Relaxed surfaces of PtGaCu2 (P4/mmm)

Miller indices refer to the conventional cell with roughly a = 3.7 Å, c = 3.9 Å. A slab's termination, or an adsorbate's site, needn't be the most stable one. Unless it was free, the lattice is the bulk crystal's, which may come from another functional.

A (111) slab (8 Cu, 4 Ga and 4 Pt atoms), relaxed in RPBE:
16
Lattice="5.3335 0 0 2.6667 4.7487 0 0 0 20.8396" pbc="T T F"
Ga 5.333 4.716 6.957
Cu 1.344 2.308 7.106
Cu 3.99 2.308 7.106
Pt 2.667 4.692 7.199
Cu 1.346 0.877 9.331
Cu 3.987 0.877 9.331
Ga 2.667 3.244 9.313
Pt 5.333 3.24 9.313
Pt 2.667 1.764 11.526
Ga 5.333 1.761 11.526
Cu 4.013 4.128 11.509
Cu 6.654 4.128 11.509
Pt 5.333 0.313 13.641
Cu 4.011 2.697 13.734
Cu 6.656 2.697 13.734
Ga 2.667 0.288 13.883

A (111) slab with H added as an adsorbate (8 Cu, 4 Ga, 1 H and 4 Pt atoms), relaxed in RPBE with the first 8 atoms held:
17
Lattice="5.3335 0 0 2.6667 4.7487 0 0 0 20.8396" pbc="T T F"
Ga 5.333 4.716 5.707
Cu 1.344 2.308 5.856
Cu 3.99 2.308 5.856
Pt 2.667 4.692 5.949
Cu 1.346 0.877 8.081
Cu 3.987 0.877 8.081
Ga 2.667 3.244 8.063
Pt 5.333 3.24 8.063
Ga 5.333 1.733 10.246
Pt 2.667 1.734 10.296
Cu 4 4.104 10.259
Cu 6.667 4.104 10.259
Pt 5.333 0.285 12.442
Ga 2.667 0.216 12.544
Cu 3.991 2.673 12.509
Cu 6.676 2.673 12.509
H 5.333 1.701 13.427

A (111) slab with H added as an adsorbate (8 Cu, 4 Ga, 1 H and 4 Pt atoms), relaxed in RPBE with the first 8 atoms held:
17
Lattice="5.3335 0 0 2.6667 4.7487 0 0 0 20.8396" pbc="T T F"
Ga 5.333 4.716 5.707
Cu 1.344 2.308 5.856
Cu 3.99 2.308 5.856
Pt 2.667 4.692 5.949
Cu 1.346 0.877 8.081
Cu 3.987 0.877 8.081
Ga 2.667 3.244 8.063
Pt 5.333 3.24 8.063
Pt 2.667 1.771 10.251
Ga 5.334 1.786 10.327
Cu 4.001 4.148 10.252
Cu 6.666 4.147 10.251
Pt 5.334 0.315 12.488
Cu 4.025 2.691 12.518
Cu 6.643 2.691 12.518
Ga 2.667 0.324 12.583
H 2.667 3.607 13.424
